Relaxed surfaces of CoVO4 (Cmcm)

Miller indices refer to the conventional cell with roughly a = 5.5 Å, b = 8.1 Å, c = 5.8 Å. A slab's termination, or an adsorbate's site, needn't be the most stable one. Unless it was free, the lattice is the bulk crystal's, which may come from another functional.

A (011) slab with H2O added as an adsorbate (16 Co, 2 H, 65 O and 16 V atoms, net moment 30 μB), relaxed in r2SCAN+U with the first 32 atoms held:
99
Lattice="-10.9015 0 0 -5.4508 -9.9625 0 0 0 23.9296" pbc="T T F"
O -10.948 -8.606 5.827
O -5.498 -8.604 5.827
O -10.932 -3.558 5.963
O -5.481 -3.558 5.964
O -9.593 -1.058 6.079
O -4.141 -1.059 6.082
O -6.898 -1.007 6.102
O -1.448 -1.008 6.103
V -10.939 -1.896 6.589
V -5.489 -1.897 6.59
Co -8.176 -0.286 7.135
Co -2.726 -0.284 7.136
Co -10.903 -4.822 7.195
Co -5.454 -4.822 7.196
V -10.888 -8.278 7.367
V -5.436 -8.278 7.367
O -10.874 -6.559 7.489
O -5.421 -6.559 7.492
O -14.804 -8.995 8.042
O -9.355 -8.995 8.044
O -12.319 -8.991 8.158
O -6.868 -8.991 8.158
O -10.909 -1.946 8.264
O -5.457 -1.947 8.265
O -13.604 -6.652 8.445
O -8.153 -6.653 8.445
O -12.183 -4.216 8.518
O -9.619 -4.22 8.518
O -6.734 -4.216 8.52
O -4.17 -4.22 8.519
O -8.2 -1.703 8.468
O -2.748 -1.703 8.468
V -13.627 -5.108 9.052
V -8.176 -5.111 9.052
Co -13.603 -8.29 9.4
Co -8.153 -8.299 9.398
Co -10.904 -3.281 9.596
Co -5.452 -3.285 9.591
V -8.182 -1.551 10.097
V -2.732 -1.557 10.098
O -13.628 -9.889 10.399
O -8.18 -9.897 10.402
O -14.882 -7.594 10.669
O -12.374 -7.579 10.699
O -9.433 -7.612 10.666
O -6.926 -7.603 10.696
O -13.637 -5.195 10.691
O -8.191 -5.216 10.692
O -5.45 -4.771 10.738
O -12.148 -2.362 10.722
O -9.647 -2.371 10.745
O -6.714 -2.383 10.718
O -4.207 -2.367 10.733
O -10.923 -4.762 10.759
O -10.883 -0.073 11.01
O -5.473 -0.081 11.006
V -10.907 -8.42 11.312
V -5.443 -8.412 11.316
Co -13.642 -6.668 11.844
Co -8.188 -6.706 11.828
Co -10.905 -1.673 12.013
Co -5.485 -1.691 12.003
V -10.932 -4.865 12.399
V -5.453 -4.879 12.379
O -10.877 -8.279 12.946
O -9.484 -5.772 12.909
O -6.912 -5.773 12.901
O -4.021 -5.76 12.929
O -5.432 -8.267 12.951
O -12.407 -5.71 12.966
O -10.881 -3.317 12.983
O -5.489 -3.329 12.973
O -13.616 -8.062 13.088
O -8.172 -8.056 13.151
O -1.284 -0.962 13.234
O -6.756 -1.013 13.276
O -4.254 -0.982 13.303
O -2.707 -3.379 13.38
O -9.697 -0.984 13.384
V -2.724 -1.759 13.878
O -8.209 -3.45 14.029
V -8.182 -1.722 14.079
Co -8.185 -5.204 14.236
Co -10.899 -9.714 14.263
Co -5.391 -9.671 14.283
Co -2.738 -4.972 14.267
V -8.131 -8.15 14.82
V -13.549 -8.051 14.758
O -6.735 -9.061 15.311
O -12.162 -8.966 15.286
O -9.455 -9.035 15.327
O -14.922 -8.834 15.323
O -13.466 -6.401 15.342
O -8.154 -6.492 15.456
O -2.73 -1.783 15.5
O -8.131 -1.338 15.607
O -3.654 -4.152 15.76
H -3.325 -3.204 15.882
H -3.486 -4.686 16.548

A (011) slab with H2O added as an adsorbate (16 Co, 2 H, 65 O and 16 V atoms, net moment 28 μB), relaxed in r2SCAN+U with the first 32 atoms held:
99
Lattice="-10.9015 0 0 -5.4508 -9.9625 0 0 0 23.9296" pbc="T T F"
O -10.948 -8.606 5.827
O -5.498 -8.604 5.827
O -10.932 -3.558 5.963
O -5.481 -3.558 5.964
O -9.593 -1.058 6.079
O -4.141 -1.059 6.082
O -6.898 -1.007 6.102
O -1.448 -1.008 6.103
V -10.939 -1.896 6.589
V -5.489 -1.897 6.59
Co -8.176 -0.286 7.135
Co -2.726 -0.284 7.136
Co -10.903 -4.822 7.195
Co -5.454 -4.822 7.196
V -10.888 -8.278 7.367
V -5.436 -8.278 7.367
O -10.874 -6.559 7.489
O -5.421 -6.559 7.492
O -14.804 -8.995 8.042
O -9.355 -8.995 8.044
O -12.319 -8.991 8.158
O -6.868 -8.991 8.158
O -10.909 -1.946 8.264
O -5.457 -1.947 8.265
O -13.604 -6.652 8.445
O -8.153 -6.653 8.445
O -12.183 -4.216 8.518
O -9.619 -4.22 8.518
O -6.734 -4.216 8.52
O -4.17 -4.22 8.519
O -8.2 -1.703 8.468
O -2.748 -1.703 8.468
V -13.626 -5.109 9.047
V -8.175 -5.11 9.047
Co -13.605 -8.3 9.401
Co -8.147 -8.301 9.403
Co -10.905 -3.281 9.589
Co -5.451 -3.276 9.594
V -8.178 -1.56 10.099
V -2.733 -1.559 10.1
O -13.624 -9.899 10.402
O -8.179 -9.898 10.404
O -14.887 -7.623 10.695
O -12.372 -7.605 10.694
O -9.428 -7.612 10.672
O -6.913 -7.618 10.717
O -13.634 -5.212 10.685
O -8.174 -5.214 10.686
O -10.904 -4.763 10.73
O -5.455 -4.764 10.727
O -12.163 -2.379 10.731
O -9.649 -2.381 10.736
O -6.704 -2.368 10.739
O -4.202 -2.37 10.745
O -10.901 -0.101 10.959
O -5.452 -0.079 11.042
V -10.897 -8.417 11.333
V -5.446 -8.465 11.352
Co -13.634 -6.702 11.817
Co -8.175 -6.703 11.818
Co -10.905 -1.677 12.008
Co -5.455 -1.679 12.044
V -10.907 -4.865 12.368
V -5.458 -4.873 12.364
O -12.355 -5.757 12.893
O -9.463 -5.759 12.891
O -6.894 -5.776 12.892
O -4.022 -5.776 12.888
O -5.446 -8.476 12.995
O -10.898 -8.262 12.967
O -10.907 -3.319 12.97
O -5.46 -3.335 12.983
O -13.636 -8.038 13.127
O -8.172 -8.039 13.127
O -9.647 -0.955 13.294
O -6.699 -0.981 13.347
O -4.216 -0.987 13.349
O -1.261 -0.95 13.292
O -8.181 -3.405 13.908
O -2.726 -3.402 13.891
V -8.181 -1.689 14.05
V -2.726 -1.687 14.049
Co -8.176 -5.152 14.208
Co -13.644 -5.147 14.203
Co -5.452 -9.85 14.296
Co -10.905 -9.633 14.338
V -13.687 -8.086 14.794
V -8.121 -8.089 14.796
O -12.303 -8.964 15.314
O -9.493 -8.978 15.317
O -15.063 -8.925 15.271
O -6.737 -8.915 15.272
O -13.677 -6.413 15.427
O -8.147 -6.418 15.432
O -8.204 -1.384 15.61
O -2.696 -1.39 15.61
O -10.903 -1.227 15.707
H -10.103 -1.061 16.236
H -0.804 -1.077 16.235

A (011) slab (16 Co, 64 O and 16 V atoms, net moment 32 μB), relaxed in r2SCAN+U with the first 32 atoms held:
96
Lattice="-10.9015 0 0 -5.4508 -9.9625 0 0 0 23.9296" pbc="T T F"
O -10.948 -8.606 5.827
O -5.498 -8.604 5.827
O -10.932 -3.558 5.963
O -5.481 -3.558 5.964
O -9.593 -1.058 6.079
O -4.141 -1.059 6.082
O -6.898 -1.007 6.102
O -1.448 -1.008 6.103
V -10.939 -1.896 6.589
V -5.489 -1.897 6.59
Co -8.176 -0.286 7.135
Co -2.726 -0.284 7.136
Co -10.903 -4.822 7.195
Co -5.454 -4.822 7.196
V -10.888 -8.278 7.367
V -5.436 -8.278 7.367
O -10.874 -6.559 7.489
O -5.421 -6.559 7.492
O -14.804 -8.995 8.042
O -9.355 -8.995 8.044
O -12.319 -8.991 8.158
O -6.868 -8.991 8.158
O -10.909 -1.946 8.264
O -5.457 -1.947 8.265
O -13.604 -6.652 8.445
O -8.153 -6.653 8.445
O -12.183 -4.216 8.518
O -9.619 -4.22 8.518
O -6.734 -4.216 8.52
O -4.17 -4.22 8.519
O -8.2 -1.703 8.468
O -2.748 -1.703 8.468
V -13.626 -5.109 9.049
V -8.175 -5.11 9.049
Co -13.603 -8.299 9.399
Co -8.152 -8.298 9.399
Co -10.904 -3.28 9.592
Co -5.45 -3.28 9.593
V -8.185 -1.558 10.1
V -2.735 -1.557 10.1
O -13.63 -9.897 10.401
O -8.18 -9.896 10.402
O -14.88 -7.611 10.673
O -12.374 -7.605 10.699
O -9.429 -7.61 10.673
O -6.923 -7.605 10.699
O -13.63 -5.213 10.688
O -8.18 -5.213 10.688
O -10.904 -4.767 10.732
O -5.453 -4.768 10.732
O -12.16 -2.375 10.723
O -9.655 -2.37 10.75
O -6.708 -2.375 10.724
O -4.202 -2.37 10.75
O -10.903 -0.084 11.022
O -5.455 -0.085 11.023
V -10.898 -8.423 11.324
V -5.447 -8.423 11.325
Co -13.631 -6.703 11.827
Co -8.18 -6.702 11.827
Co -10.932 -1.683 12.025
Co -5.48 -1.684 12.026
V -10.908 -4.873 12.37
V -5.457 -4.873 12.371
O -12.35 -5.767 12.898
O -9.462 -5.763 12.9
O -6.9 -5.767 12.898
O -4.011 -5.764 12.899
O -10.885 -8.28 12.956
O -5.431 -8.278 12.957
O -10.927 -3.331 12.977
O -5.48 -3.331 12.977
O -13.625 -8.033 13.16
O -8.175 -8.033 13.156
O -6.766 -0.989 13.271
O -1.314 -0.988 13.264
O -9.73 -0.986 13.387
O -4.279 -0.985 13.381
O -8.21 -3.422 13.935
O -2.761 -3.421 13.929
V -8.196 -1.703 14.062
V -2.744 -1.702 14.056
Co -13.629 -5.159 14.223
Co -8.178 -5.161 14.224
Co -10.909 -9.697 14.29
Co -5.451 -9.695 14.291
V -13.593 -8.08 14.836
V -8.144 -8.084 14.832
O -12.184 -8.969 15.324
O -6.735 -8.975 15.317
O -14.939 -8.917 15.347
O -9.492 -8.919 15.342
O -13.6 -6.417 15.458
O -8.148 -6.423 15.457
O -8.134 -1.377 15.602
O -2.683 -1.379 15.597

A (011) slab with NH3 added as an adsorbate (16 Co, 3 H, 1 N, 64 O and 16 V atoms, net moment 32 μB), relaxed in r2SCAN+U with the first 32 atoms held:
100
Lattice="-10.9015 0 0 -5.4508 -9.9625 0 0 0 23.9296" pbc="T T F"
O -10.948 -8.606 5.827
O -5.498 -8.604 5.827
O -10.932 -3.558 5.963
O -5.481 -3.558 5.964
O -9.593 -1.058 6.079
O -4.141 -1.059 6.082
O -6.898 -1.007 6.102
O -1.448 -1.008 6.103
V -10.939 -1.896 6.589
V -5.489 -1.897 6.59
Co -8.176 -0.286 7.135
Co -2.726 -0.284 7.136
Co -10.903 -4.822 7.195
Co -5.454 -4.822 7.196
V -10.888 -8.278 7.367
V -5.436 -8.278 7.367
O -10.874 -6.559 7.489
O -5.421 -6.559 7.492
O -14.804 -8.995 8.042
O -9.355 -8.995 8.044
O -12.319 -8.991 8.158
O -6.868 -8.991 8.158
O -10.909 -1.946 8.264
O -5.457 -1.947 8.265
O -13.604 -6.652 8.445
O -8.153 -6.653 8.445
O -12.183 -4.216 8.518
O -9.619 -4.22 8.518
O -6.734 -4.216 8.52
O -4.17 -4.22 8.519
O -8.2 -1.703 8.468
O -2.748 -1.703 8.468
V -13.626 -5.11 9.05
V -8.175 -5.11 9.047
Co -13.609 -8.3 9.403
Co -8.145 -8.299 9.403
Co -10.904 -3.278 9.593
Co -5.45 -3.28 9.589
V -8.187 -1.559 10.099
V -2.729 -1.558 10.099
O -13.631 -9.899 10.402
O -8.178 -9.898 10.404
O -14.883 -7.624 10.701
O -12.377 -7.605 10.696
O -9.427 -7.607 10.666
O -6.92 -7.614 10.72
O -13.635 -5.219 10.688
O -8.175 -5.211 10.686
O -10.906 -4.763 10.732
O -5.452 -4.768 10.727
O -12.161 -2.381 10.734
O -6.705 -2.373 10.719
O -4.199 -2.373 10.742
O -9.655 -2.372 10.752
O -10.91 -0.106 11.024
O -5.448 -0.078 11
V -10.896 -8.419 11.31
V -5.448 -8.449 11.375
Co -13.636 -6.71 11.828
Co -8.177 -6.704 11.82
Co -10.926 -1.684 12.037
Co -5.472 -1.675 12.005
V -10.909 -4.869 12.369
V -5.456 -4.869 12.364
O -10.887 -8.269 12.943
O -12.35 -5.765 12.893
O -9.465 -5.76 12.887
O -6.894 -5.768 12.894
O -4.016 -5.767 12.899
O -5.431 -8.364 12.997
O -10.92 -3.333 13.002
O -5.476 -3.323 12.967
O -8.177 -8.027 13.149
O -13.629 -8.028 13.175
O -6.744 -0.959 13.236
O -1.315 -1.012 13.311
O -9.688 -0.978 13.367
O -4.273 -0.965 13.351
O -8.202 -3.4 13.878
O -2.766 -3.412 13.919
V -8.162 -1.684 14.018
V -2.771 -1.695 14.051
Co -13.631 -5.154 14.205
Co -8.179 -5.137 14.192
Co -10.897 -9.671 14.282
Co -5.449 -9.817 14.474
V -13.581 -8.056 14.849
V -8.158 -8.041 14.825
O -12.175 -8.961 15.324
O -9.486 -8.917 15.343
O -6.744 -8.864 15.345
O -14.921 -8.862 15.409
O -13.562 -6.384 15.466
O -8.2 -6.37 15.45
O -8.086 -1.382 15.576
O -2.751 -1.384 15.607
H -10.876 -2.23 15.715
N -10.873 -1.268 16.033
H -10.03 -1.112 16.577
H -0.805 -1.117 16.591

A (011) slab with NH3 added as an adsorbate (16 Co, 3 H, 1 N, 64 O and 16 V atoms, net moment 32 μB), relaxed in r2SCAN+U with the first 32 atoms held:
100
Lattice="-10.9015 0 0 -5.4508 -9.9625 0 0 0 23.9296" pbc="T T F"
O -10.948 -8.606 5.827
O -5.498 -8.604 5.827
O -10.932 -3.558 5.963
O -5.481 -3.558 5.964
O -9.593 -1.058 6.079
O -4.141 -1.059 6.082
O -6.898 -1.007 6.102
O -1.448 -1.008 6.103
V -10.939 -1.896 6.589
V -5.489 -1.897 6.59
Co -8.176 -0.286 7.135
Co -2.726 -0.284 7.136
Co -10.903 -4.822 7.195
Co -5.454 -4.822 7.196
V -10.888 -8.278 7.367
V -5.436 -8.278 7.367
O -10.874 -6.559 7.489
O -5.421 -6.559 7.492
O -14.804 -8.995 8.042
O -9.355 -8.995 8.044
O -12.319 -8.991 8.158
O -6.868 -8.991 8.158
O -10.909 -1.946 8.264
O -5.457 -1.947 8.265
O -13.604 -6.652 8.445
O -8.153 -6.653 8.445
O -12.183 -4.216 8.518
O -9.619 -4.22 8.518
O -6.734 -4.216 8.52
O -4.17 -4.22 8.519
O -8.2 -1.703 8.468
O -2.748 -1.703 8.468
V -8.177 -5.111 9.05
V -13.626 -5.109 9.052
Co -13.599 -8.294 9.402
Co -8.151 -8.3 9.398
Co -10.904 -3.281 9.595
Co -5.451 -3.281 9.589
V -8.182 -1.555 10.099
V -2.73 -1.559 10.1
O -13.624 -9.894 10.402
O -8.177 -9.898 10.403
O -14.875 -7.603 10.675
O -12.367 -7.594 10.702
O -9.428 -7.617 10.669
O -6.921 -7.604 10.698
O -13.643 -5.206 10.69
O -8.191 -5.217 10.69
O -10.923 -4.762 10.742
O -5.46 -4.777 10.722
O -12.15 -2.363 10.725
O -9.646 -2.373 10.747
O -6.708 -2.381 10.723
O -4.203 -2.374 10.742
O -10.881 -0.076 11.019
O -5.46 -0.087 11.019
V -10.899 -8.425 11.321
V -5.438 -8.416 11.321
Co -13.627 -6.681 11.842
Co -8.19 -6.709 11.825
Co -10.906 -1.676 12.025
Co -5.476 -1.691 12.016
V -10.94 -4.871 12.384
V -5.478 -4.882 12.357
O -9.483 -5.781 12.899
O -6.918 -5.768 12.896
O -4.046 -5.772 12.911
O -12.385 -5.723 12.925
O -10.869 -8.283 12.953
O -5.417 -8.264 12.955
O -10.895 -3.321 12.982
O -5.492 -3.34 12.985
O -13.597 -8.036 13.136
O -8.163 -8.047 13.159
O -6.751 -1.009 13.281
O -4.26 -0.994 13.348
O -1.265 -0.945 13.252
O -9.69 -0.983 13.394
O -2.673 -3.377 13.594
O -8.18 -3.442 14.017
V -2.7 -1.718 13.967
V -8.176 -1.714 14.083
Co -8.218 -5.194 14.222
Co -10.879 -9.71 14.274
Co -5.393 -9.67 14.289
Co -2.888 -5.049 14.29
V -13.533 -8.058 14.81
V -8.117 -8.12 14.83
H -5.03 -3.736 15.193
O -12.146 -8.985 15.311
O -9.448 -8.986 15.343
O -6.712 -9.01 15.323
O -14.91 -8.85 15.345
O -13.466 -6.413 15.419
O -8.129 -6.455 15.463
O -2.687 -1.613 15.556
O -8.111 -1.351 15.617
N -4.3 -4.251 15.679
H -4.721 -4.966 16.261
H -3.818 -3.582 16.276

A (011) slab with NH3 added as an adsorbate (16 Co, 3 H, 1 N, 64 O and 16 V atoms, net moment 30 μB), relaxed in r2SCAN+U with the first 32 atoms held:
100
Lattice="-10.9015 0 0 -5.4508 -9.9625 0 0 0 23.9296" pbc="T T F"
O -10.948 -8.606 5.827
O -5.498 -8.604 5.827
O -10.932 -3.558 5.963
O -5.481 -3.558 5.964
O -9.593 -1.058 6.079
O -4.141 -1.059 6.082
O -6.898 -1.007 6.102
O -1.448 -1.008 6.103
V -10.939 -1.896 6.589
V -5.489 -1.897 6.59
Co -8.176 -0.286 7.135
Co -2.726 -0.284 7.136
Co -10.903 -4.822 7.195
Co -5.454 -4.822 7.196
V -10.888 -8.278 7.367
V -5.436 -8.278 7.367
O -10.874 -6.559 7.489
O -5.421 -6.559 7.492
O -14.804 -8.995 8.042
O -9.355 -8.995 8.044
O -12.319 -8.991 8.158
O -6.868 -8.991 8.158
O -10.909 -1.946 8.264
O -5.457 -1.947 8.265
O -13.604 -6.652 8.445
O -8.153 -6.653 8.445
O -12.183 -4.216 8.518
O -9.619 -4.22 8.518
O -6.734 -4.216 8.52
O -4.17 -4.22 8.519
O -8.2 -1.703 8.468
O -2.748 -1.703 8.468
V -13.626 -5.11 9.05
V -8.175 -5.11 9.047
Co -13.611 -8.3 9.404
Co -8.145 -8.299 9.403
Co -10.903 -3.28 9.591
Co -5.45 -3.279 9.59
V -8.186 -1.559 10.099
V -2.732 -1.558 10.099
O -13.632 -9.898 10.402
O -8.179 -9.897 10.402
O -14.891 -7.63 10.713
O -12.38 -7.604 10.697
O -9.425 -7.604 10.665
O -6.913 -7.618 10.725
O -13.638 -5.22 10.688
O -8.172 -5.209 10.686
O -10.904 -4.763 10.731
O -5.451 -4.765 10.727
O -12.158 -2.382 10.723
O -6.706 -2.372 10.72
O -4.202 -2.368 10.744
O -9.652 -2.374 10.753
O -10.908 -0.096 11.001
O -5.452 -0.075 11.005
V -10.896 -8.414 11.313
V -5.451 -8.456 11.384
Co -13.636 -6.71 11.832
Co -8.174 -6.7 11.82
Co -10.934 -1.681 12.027
Co -5.479 -1.67 12.011
V -10.908 -4.864 12.369
V -5.454 -4.864 12.365
O -10.883 -8.261 12.943
O -12.344 -5.764 12.886
O -6.89 -5.766 12.893
O -4.02 -5.771 12.902
O -9.46 -5.749 12.887
O -5.447 -8.437 13.026
O -10.93 -3.325 13
O -5.484 -3.32 12.97
O -8.171 -8.023 13.141
O -13.63 -8.02 13.177
O -6.756 -0.951 13.245
O -1.341 -1.012 13.249
O -9.705 -0.96 13.376
O -4.286 -0.961 13.351
O -2.772 -3.409 13.848
O -8.202 -3.383 13.886
V -8.169 -1.668 14.03
V -2.77 -1.697 14.017
Co -13.625 -5.138 14.197
Co -8.172 -5.129 14.194
Co -10.884 -9.655 14.296
Co -5.431 -9.775 14.404
V -8.125 -8.045 14.816
V -13.563 -8.028 14.857
O -12.163 -8.951 15.331
O -9.453 -8.933 15.339
O -6.714 -8.848 15.344
O -14.904 -8.802 15.422
O -8.182 -6.367 15.442
O -13.528 -6.348 15.468
H -10.884 -2.041 15.575
O -8.083 -1.368 15.589
O -2.696 -1.415 15.581
N -10.851 -1.078 15.89
H -9.976 -0.904 16.38
H -0.769 -0.882 16.456

A (011) slab with NH3 added as an adsorbate (16 Co, 3 H, 1 N, 64 O and 16 V atoms, net moment 28 μB), relaxed in r2SCAN+U with the first 32 atoms held:
100
Lattice="-10.9015 0 0 -5.4508 -9.9625 0 0 0 23.9296" pbc="T T F"
O -10.948 -8.606 5.827
O -5.498 -8.604 5.827
O -10.932 -3.558 5.963
O -5.481 -3.558 5.964
O -9.593 -1.058 6.079
O -4.141 -1.059 6.082
O -6.898 -1.007 6.102
O -1.448 -1.008 6.103
V -10.939 -1.896 6.589
V -5.489 -1.897 6.59
Co -8.176 -0.286 7.135
Co -2.726 -0.284 7.136
Co -10.903 -4.822 7.195
Co -5.454 -4.822 7.196
V -10.888 -8.278 7.367
V -5.436 -8.278 7.367
O -10.874 -6.559 7.489
O -5.421 -6.559 7.492
O -14.804 -8.995 8.042
O -9.355 -8.995 8.044
O -12.319 -8.991 8.158
O -6.868 -8.991 8.158
O -10.909 -1.946 8.264
O -5.457 -1.947 8.265
O -13.604 -6.652 8.445
O -8.153 -6.653 8.445
O -12.183 -4.216 8.518
O -9.619 -4.22 8.518
O -6.734 -4.216 8.52
O -4.17 -4.22 8.519
O -8.2 -1.703 8.468
O -2.748 -1.703 8.468
V -13.626 -5.108 9.053
V -8.177 -5.111 9.051
Co -13.599 -8.291 9.401
Co -8.152 -8.3 9.397
Co -10.903 -3.28 9.595
Co -5.451 -3.282 9.59
V -8.18 -1.552 10.098
V -2.73 -1.559 10.099
O -13.624 -9.889 10.399
O -8.178 -9.898 10.402
O -14.878 -7.594 10.668
O -12.369 -7.582 10.701
O -9.431 -7.615 10.664
O -6.924 -7.603 10.695
O -13.643 -5.201 10.692
O -8.192 -5.217 10.691
O -5.455 -4.777 10.731
O -12.145 -2.358 10.721
O -9.642 -2.373 10.741
O -6.71 -2.385 10.721
O -4.206 -2.373 10.738
O -10.929 -4.758 10.757
O -10.875 -0.073 11.008
O -5.467 -0.088 11.013
V -10.902 -8.425 11.315
V -5.439 -8.414 11.314
Co -13.635 -6.678 11.843
Co -8.192 -6.711 11.823
Co -10.896 -1.669 12.016
Co -5.481 -1.692 12.013
V -10.94 -4.861 12.398
V -5.473 -4.883 12.366
O -10.868 -8.281 12.946
O -5.424 -8.258 12.947
O -9.491 -5.779 12.9
O -6.915 -5.772 12.898
O -4.028 -5.754 12.944
O -12.41 -5.703 12.969
O -10.871 -3.316 12.984
O -5.512 -3.345 12.994
O -13.598 -8.062 13.087
O -8.17 -8.055 13.15
O -1.252 -0.946 13.229
O -6.757 -1.018 13.277
O -4.262 -0.996 13.326
O -2.699 -3.372 13.369
O -9.68 -0.985 13.384
V -2.695 -1.761 13.886
O -8.188 -3.457 14.055
V -8.178 -1.722 14.086
Co -8.217 -5.211 14.233
Co -2.795 -5.006 14.193
Co -10.888 -9.72 14.267
Co -5.376 -9.663 14.287
V -8.124 -8.149 14.822
V -13.528 -8.046 14.765
H -4.851 -3.878 15
O -12.142 -8.971 15.293
O -9.443 -9.029 15.339
O -6.727 -9.046 15.31
O -14.913 -8.834 15.323
O -13.45 -6.415 15.332
O -8.14 -6.483 15.46
N -4.054 -4.292 15.483
O -2.669 -1.777 15.486
O -8.116 -1.333 15.613
H -3.613 -3.534 16.01
H -4.348 -5.032 16.113

A (011) slab with NH3 added as an adsorbate (16 Co, 3 H, 1 N, 64 O and 16 V atoms, net moment 28 μB), relaxed in r2SCAN+U with the first 32 atoms held:
100
Lattice="-10.9015 0 0 -5.4508 -9.9625 0 0 0 23.9296" pbc="T T F"
O -10.948 -8.606 5.827
O -5.498 -8.604 5.827
O -10.932 -3.558 5.963
O -5.481 -3.558 5.964
O -9.593 -1.058 6.079
O -4.141 -1.059 6.082
O -6.898 -1.007 6.102
O -1.448 -1.008 6.103
V -10.939 -1.896 6.589
V -5.489 -1.897 6.59
Co -8.176 -0.286 7.135
Co -2.726 -0.284 7.136
Co -10.903 -4.822 7.195
Co -5.454 -4.822 7.196
V -10.888 -8.278 7.367
V -5.436 -8.278 7.367
O -10.874 -6.559 7.489
O -5.421 -6.559 7.492
O -14.804 -8.995 8.042
O -9.355 -8.995 8.044
O -12.319 -8.991 8.158
O -6.868 -8.991 8.158
O -10.909 -1.946 8.264
O -5.457 -1.947 8.265
O -13.604 -6.652 8.445
O -8.153 -6.653 8.445
O -12.183 -4.216 8.518
O -9.619 -4.22 8.518
O -6.734 -4.216 8.52
O -4.17 -4.22 8.519
O -8.2 -1.703 8.468
O -2.748 -1.703 8.468
V -13.626 -5.109 9.047
V -8.175 -5.11 9.047
Co -13.608 -8.301 9.402
Co -8.145 -8.3 9.403
Co -10.904 -3.279 9.595
Co -5.451 -3.277 9.59
V -8.181 -1.56 10.099
V -2.728 -1.559 10.1
O -13.627 -9.9 10.403
O -8.178 -9.899 10.403
O -14.889 -7.626 10.7
O -12.376 -7.603 10.69
O -9.428 -7.609 10.667
O -6.914 -7.62 10.72
O -13.633 -5.212 10.685
O -8.175 -5.213 10.686
O -10.905 -4.761 10.74
O -5.454 -4.765 10.722
O -12.158 -2.377 10.743
O -9.65 -2.379 10.748
O -6.705 -2.368 10.732
O -4.201 -2.37 10.737
O -10.901 -0.109 10.983
O -5.452 -0.075 11.017
V -10.898 -8.416 11.32
V -5.447 -8.468 11.368
Co -13.637 -6.705 11.815
Co -8.174 -6.705 11.815
Co -10.904 -1.682 12.033
Co -5.454 -1.672 12.023
V -10.907 -4.868 12.378
V -5.457 -4.869 12.358
O -12.351 -5.763 12.894
O -9.463 -5.762 12.89
O -6.89 -5.776 12.888
O -4.023 -5.777 12.883
O -5.446 -8.478 13.005
O -10.898 -8.26 12.953
O -10.904 -3.327 13.008
O -5.459 -3.329 12.972
O -13.64 -8.037 13.129
O -8.169 -8.038 13.127
O -9.651 -0.973 13.339
O -6.691 -0.966 13.314
O -4.22 -0.969 13.311
O -1.258 -0.969 13.337
O -8.184 -3.407 13.887
O -2.729 -3.405 13.876
V -8.15 -1.69 14.039
V -2.758 -1.689 14.035
Co -8.169 -5.152 14.2
Co -13.649 -5.148 14.198
Co -5.453 -9.859 14.346
Co -10.908 -9.625 14.327
V -13.685 -8.078 14.798
V -8.127 -8.083 14.796
O -12.303 -8.963 15.311
O -9.503 -8.979 15.307
O -15.059 -8.901 15.29
O -6.748 -8.9 15.286
O -13.666 -6.403 15.431
O -8.159 -6.408 15.432
H -10.915 -2.115 15.468
O -8.131 -1.408 15.601
O -2.778 -1.414 15.598
N -10.907 -1.155 15.797
H -10.061 -0.999 16.338
H -0.848 -0.986 16.342

A (011) slab (16 Co, 64 O and 16 V atoms, net moment 32 μB), relaxed in r2SCAN+U with the first 32 atoms held:
96
Lattice="-10.9015 0 0 -5.4508 -9.9625 0 0 0 23.9296" pbc="T T F"
O -10.948 -8.606 5.827
O -5.498 -8.604 5.827
O -10.932 -3.558 5.963
O -5.481 -3.558 5.964
O -9.593 -1.058 6.079
O -4.141 -1.059 6.082
O -6.898 -1.007 6.102
O -1.448 -1.008 6.103
V -10.939 -1.896 6.589
V -5.489 -1.897 6.59
Co -8.176 -0.286 7.135
Co -2.726 -0.284 7.136
Co -10.903 -4.822 7.195
Co -5.454 -4.822 7.196
V -10.888 -8.278 7.367
V -5.436 -8.278 7.367
O -10.874 -6.559 7.489
O -5.421 -6.559 7.492
O -14.804 -8.995 8.042
O -9.355 -8.995 8.044
O -12.319 -8.991 8.158
O -6.868 -8.991 8.158
O -10.909 -1.946 8.264
O -5.457 -1.947 8.265
O -13.604 -6.652 8.445
O -8.153 -6.653 8.445
O -12.183 -4.216 8.518
O -9.619 -4.22 8.518
O -6.734 -4.216 8.52
O -4.17 -4.22 8.519
O -8.2 -1.703 8.468
O -2.748 -1.703 8.468
V -13.626 -5.109 9.049
V -8.175 -5.11 9.049
Co -13.602 -8.299 9.398
Co -8.152 -8.298 9.399
Co -10.905 -3.28 9.593
Co -5.452 -3.28 9.593
V -8.176 -1.558 10.1
V -2.726 -1.557 10.1
O -13.625 -9.897 10.402
O -8.175 -9.896 10.402
O -14.881 -7.612 10.675
O -12.376 -7.605 10.697
O -9.431 -7.611 10.676
O -6.925 -7.604 10.696
O -13.628 -5.213 10.688
O -8.179 -5.213 10.688
O -10.905 -4.767 10.732
O -5.454 -4.767 10.732
O -12.157 -2.368 10.743
O -9.652 -2.376 10.731
O -6.704 -2.368 10.744
O -4.2 -2.376 10.731
O -10.897 -0.084 11.023
O -5.449 -0.084 11.024
V -10.899 -8.423 11.326
V -5.449 -8.423 11.324
Co -13.632 -6.703 11.827
Co -8.181 -6.702 11.826
Co -10.88 -1.684 12.027
Co -5.429 -1.684 12.028
V -10.906 -4.873 12.371
V -5.455 -4.873 12.37
O -12.351 -5.765 12.902
O -9.463 -5.765 12.896
O -6.901 -5.765 12.9
O -4.012 -5.766 12.895
O -10.912 -8.278 12.957
O -5.457 -8.279 12.956
O -10.887 -3.331 12.978
O -5.44 -3.332 12.978
O -13.637 -8.033 13.16
O -8.185 -8.033 13.157
O -9.596 -0.992 13.276
O -4.147 -0.991 13.271
O -6.633 -0.982 13.385
O -1.182 -0.981 13.377
O -8.159 -3.424 13.933
O -2.711 -3.421 13.93
V -8.161 -1.703 14.064
V -2.712 -1.701 14.058
Co -13.635 -5.158 14.222
Co -8.183 -5.161 14.223
Co -10.905 -9.694 14.295
Co -5.447 -9.698 14.289
V -13.667 -8.08 14.835
V -8.213 -8.083 14.832
O -15.074 -8.971 15.326
O -9.621 -8.972 15.321
O -12.319 -8.917 15.344
O -6.865 -8.92 15.338
O -13.671 -6.418 15.458
O -8.215 -6.422 15.457
O -8.217 -1.381 15.605
O -2.767 -1.378 15.598
